Relaxed crystal structures

NbMoO4 (Cmmm), relaxed in r2SCAN+U:
{"group": "Cmmm", "cell": {"a": 6.738, "b": 6.817, "c": 3.126}, "sites": [["Nb", "2a", 0, 0, 0], ["Mo", "2c", 0.5, 0, 0.5], ["O", "4g", 0.2902, 0, 0], ["O", "4j", 0, 0.187, 0.5]]}

HfNb8Mo7O32 (Fmm2), relaxed in r2SCAN+U:
{"group": "Fmm2", "cell": {"a": 13.413, "b": 13.709, "c": 12.542}, "sites": [["Hf", "4a", 0, 0, 0], ["Nb", "8c", 0, 0.2485, 0.385], ["Nb", "8c", 0, 0.2492, 0.6364], ["Nb", "8d", 0.2485, 0, 0.6092], ["Nb", "8d", 0.2486, 0, 0.3591], ["Mo", "4a", 0, 0, 0.2519], ["Mo", "4a", 0, 0, 0.5003], ["Mo", "4a", 0, 0, 0.7484], ["Mo", "8b", 0.25, 0.25, 0.2435], ["Mo", "8b", 0.25, 0.25, 0.4936], ["O", "8c", 0, 0.1532, 0.9992], ["O", "8c", 0, 0.1544, 0.7488], ["O", "8c", 0, 0.1548, 0.2503], ["O", "8c", 0, 0.1547, 0.4994], ["O", "8d", 0.1026, 0, 0.124], ["O", "8d", 0.1029, 0, 0.8776], ["O", "8d", 0.1055, 0, 0.3776], ["O", "8d", 0.1055, 0, 0.626], ["O", "16e", 0.1444, 0.2499, 0.1166], ["O", "16e", 0.1444, 0.2497, 0.8667], ["O", "16e", 0.2494, 0.095, 0.9954], ["O", "16e", 0.2497, 0.0948, 0.2453]]}

Nb8Mo7AsO32 (Fmm2), relaxed in r2SCAN+U:
{"group": "Fmm2", "cell": {"a": 13.361, "b": 13.731, "c": 12.677}, "sites": [["Nb", "8c", 0, 0.2478, 0], ["Nb", "8c", 0, 0.2495, 0.2495], ["Nb", "8d", 0.2493, 0, 0.7427], ["Nb", "8d", 0.2487, 0, 0.9941], ["Mo", "4a", 0, 0, 0.3614], ["Mo", "4a", 0, 0, 0.6058], ["Mo", "4a", 0, 0, 0.8538], ["Mo", "8b", 0.25, 0.25, 0.1051], ["Mo", "8b", 0.25, 0.25, 0.3543], ["As", "4a", 0, 0, 0.1229], ["O", "8c", 0, 0.1542, 0.6051], ["O", "8c", 0, 0.1544, 0.8571], ["O", "8c", 0, 0.1552, 0.358], ["O", "8c", 0, 0.1568, 0.1126], ["O", "8d", 0.0948, 0, 0.2247], ["O", "8d", 0.1042, 0, 0.481], ["O", "8d", 0.1077, 0, 0.7277], ["O", "8d", 0.1141, 0, 0.9601], ["O", "16e", 0.145, 0.2479, 0.7274], ["O", "16e", 0.1447, 0.2479, 0.9773], ["O", "16e", 0.2416, 0.0954, 0.3493], ["O", "16e", 0.2466, 0.0944, 0.1053]]}

BiNb8Mo7O32 (Fmmm), relaxed in r2SCAN+U:
{"group": "Fmmm", "cell": {"a": 12.565, "b": 13.559, "c": 13.747}, "sites": [["Bi", "4a", 0, 0, 0], ["Nb", "16n", 0.1256, 0, 0.2552], ["Nb", "16o", 0.1257, 0.2495, 0], ["Mo", "4b", 0, 0, 0.5], ["Mo", "8c", 0, 0.25, 0.25], ["Mo", "8f", 0.25, 0.25, 0.25], ["Mo", "8g", 0.2573, 0, 0], ["O", "8i", 0, 0, 0.1658], ["O", "8i", 0, 0, 0.3471], ["O", "16j", 0.25, 0.25, 0.0938], ["O", "16m", 0, 0.2444, 0.093], ["O", "16n", 0.2484, 0, 0.1565], ["O", "16o", 0.1221, 0.3933, 0], ["O", "16o", 0.1394, 0.1075, 0], ["O", "32p", 0.1249, 0.1449, 0.2522]]}

MgNb8Mo7O32 (Cm), relaxed in r2SCAN+U:
{"group": "Cm", "cell": {"a": 12.626, "b": 13.675, "c": 9.138, "beta": 133.55}, "sites": [["Mg", "2a", 0, 0, 0], ["Nb", "2a", 0.0993, 0, 0.4916], ["Nb", "2a", 0.3485, 0, 0.4893], ["Nb", "2a", 0.6112, 0, 0.513], ["Nb", "2a", 0.8569, 0, 0.5073], ["Nb", "4b", 0.1391, 0.2473, 0.0016], ["Nb", "4b", 0.3897, 0.2541, 0.0014], ["Mo", "2a", 0.2483, 0, 0.998], ["Mo", "2a", 0.4969, 0, 0.0009], ["Mo", "2a", 0.751, 0, 0.0032], ["Mo", "4b", 0.2416, 0.2499, 0.5015], ["Mo", "4b", 0.4916, 0.2498, 0.5016], ["O", "2a", 0.0206, 0, 0.7918], ["O", "2a", 0.2287, 0, 0.2081], ["O", "2a", 0.2708, 0, 0.7883], ["O", "2a", 0.4824, 0, 0.207], ["O", "2a", 0.5201, 0, 0.8058], ["O", "2a", 0.7263, 0, 0.2082], ["O", "2a", 0.774, 0, 0.7948], ["O", "2a", 0.9815, 0, 0.2072], ["O", "4b", 0.001, 0.1566, 0.0011], ["O", "4b", 0.0099, 0.2498, 0.2911], ["O", "4b", 0.2199, 0.2511, 0.7118], ["O", "4b", 0.2438, 0.4051, 0.5019], ["O", "4b", 0.2455, 0.0953, 0.5002], ["O", "4b", 0.2473, 0.1542, 0.0008], ["O", "4b", 0.2489, 0.3443, 0.0021], ["O", "4b", 0.2602, 0.2503, 0.2917], ["O", "4b", 0.4696, 0.249, 0.7116], ["O", "4b", 0.4929, 0.405, 0.4981], ["O", "4b", 0.4943, 0.1504, 0.0017], ["O", "4b", 0.4959, 0.0943, 0.505]]}

CrNb8Mo7O32 (Fmmm), relaxed in r2SCAN+U:
{"group": "Fmmm", "cell": {"a": 12.485, "b": 13.394, "c": 13.574}, "sites": [["Cr", "4a", 0, 0, 0], ["Nb", "16n", 0.1245, 0, 0.2458], ["Nb", "16o", 0.1245, 0.2484, 0], ["Mo", "4b", 0, 0, 0.5], ["Mo", "8c", 0, 0.25, 0.25], ["Mo", "8f", 0.25, 0.25, 0.25], ["Mo", "8g", 0.2487, 0, 0], ["O", "8i", 0, 0, 0.151], ["O", "8i", 0, 0, 0.3413], ["O", "16j", 0.25, 0.25, 0.0933], ["O", "16m", 0, 0.2496, 0.4063], ["O", "16n", 0.248, 0, 0.3435], ["O", "16o", 0.1182, 0.1009, 0], ["O", "16o", 0.1251, 0.3944, 0], ["O", "32p", 0.125, 0.1454, 0.2484]]}

Nb8WMo7O32 (Fmm2), relaxed in r2SCAN+U:
{"group": "Fmm2", "cell": {"a": 13.403, "b": 13.675, "c": 12.514}, "sites": [["Nb", "8c", 0, 0.2493, 0], ["Nb", "8c", 0, 0.249, 0.2519], ["Nb", "8d", 0.2477, 0, 0.0278], ["Nb", "8d", 0.2478, 0, 0.2775], ["W", "4a", 0, 0, 0.6365], ["Mo", "4a", 0, 0, 0.1351], ["Mo", "4a", 0, 0, 0.3872], ["Mo", "4a", 0, 0, 0.8833], ["Mo", "8b", 0.25, 0.25, 0.143], ["Mo", "8b", 0.25, 0.25, 0.3932], ["O", "8c", 0, 0.1485, 0.6384], ["O", "8c", 0, 0.1541, 0.8873], ["O", "8c", 0, 0.1546, 0.3853], ["O", "8c", 0, 0.1556, 0.1363], ["O", "8d", 0.1035, 0, 0.5147], ["O", "8d", 0.1043, 0, 0.0075], ["O", "8d", 0.1045, 0, 0.2594], ["O", "8d", 0.1052, 0, 0.7542], ["O", "16e", 0.1442, 0.2489, 0.5202], ["O", "16e", 0.1445, 0.2489, 0.7696], ["O", "16e", 0.2481, 0.0951, 0.1408], ["O", "16e", 0.2493, 0.0949, 0.3913]]}

TaNb8Mo7O32 (Fmmm), relaxed in r2SCAN+U:
{"group": "Fmmm", "cell": {"a": 12.389, "b": 13.546, "c": 13.675}, "sites": [["Ta", "4a", 0, 0, 0], ["Nb", "16n", 0.1262, 0, 0.2511], ["Nb", "16o", 0.1247, 0.2538, 0], ["Mo", "4b", 0, 0, 0.5], ["Mo", "8c", 0, 0.25, 0.25], ["Mo", "8f", 0.25, 0.25, 0.25], ["Mo", "8g", 0.2505, 0, 0], ["O", "8i", 0, 0, 0.1478], ["O", "8i", 0, 0, 0.3449], ["O", "16j", 0.25, 0.25, 0.0947], ["O", "16m", 0, 0.2498, 0.095], ["O", "16n", 0.2482, 0, 0.3462], ["O", "16o", 0.1171, 0.0995, 0], ["O", "16o", 0.1246, 0.3948, 0], ["O", "32p", 0.1246, 0.1442, 0.2486]]}

Nb8Mo7SbO32 (Fmmm), relaxed in r2SCAN+U:
{"group": "Fmmm", "cell": {"a": 12.534, "b": 13.52, "c": 13.702}, "sites": [["Nb", "16n", 0.1253, 0, 0.2475], ["Nb", "16o", 0.1252, 0.2502, 0], ["Mo", "4a", 0, 0, 0], ["Mo", "8c", 0, 0.25, 0.25], ["Mo", "8f", 0.25, 0.25, 0.25], ["Mo", "8g", 0.2445, 0, 0], ["Sb", "4b", 0, 0, 0.5], ["O", "8i", 0, 0, 0.154], ["O", "8i", 0, 0, 0.3399], ["O", "16j", 0.25, 0.25, 0.0936], ["O", "16m", 0, 0.2455, 0.4067], ["O", "16n", 0.2499, 0, 0.1562], ["O", "16o", 0.1226, 0.1066, 0], ["O", "16o", 0.1329, 0.3954, 0], ["O", "32p", 0.1249, 0.145, 0.2493]]}

Nb8Mo7SbO32 (Fmm2), relaxed in HSE06:
{"group": "Fmm2", "cell": {"a": 13.372, "b": 13.728, "c": 12.517}, "sites": [["Nb", "8c", 0, 0.2539, 0], ["Nb", "8c", 0, 0.2506, 0.2506], ["Nb", "8d", 0.2506, 0, 0.7474], ["Nb", "8d", 0.2466, 0, 0.9966], ["Mo", "4a", 0, 0, 0.3696], ["Mo", "4a", 0, 0, 0.6068], ["Mo", "4a", 0, 0, 0.8478], ["Mo", "8b", 0.25, 0.25, 0.1079], ["Mo", "8b", 0.25, 0.25, 0.3572], ["Sb", "4a", 0, 0, 0.1157], ["O", "8c", 0, 0.1517, 0.6087], ["O", "8c", 0, 0.1536, 0.8578], ["O", "8c", 0, 0.1548, 0.3603], ["O", "8c", 0, 0.1621, 0.1131], ["O", "8d", 0.0988, 0, 0.2381], ["O", "8d", 0.1079, 0, 0.4841], ["O", "8d", 0.109, 0, 0.724], ["O", "8d", 0.1122, 0, 0.9568], ["O", "16e", 0.1451, 0.2477, 0.7294], ["O", "16e", 0.1446, 0.2504, 0.9791], ["O", "16e", 0.2449, 0.0967, 0.3526], ["O", "16e", 0.2419, 0.0952, 0.1068]]}
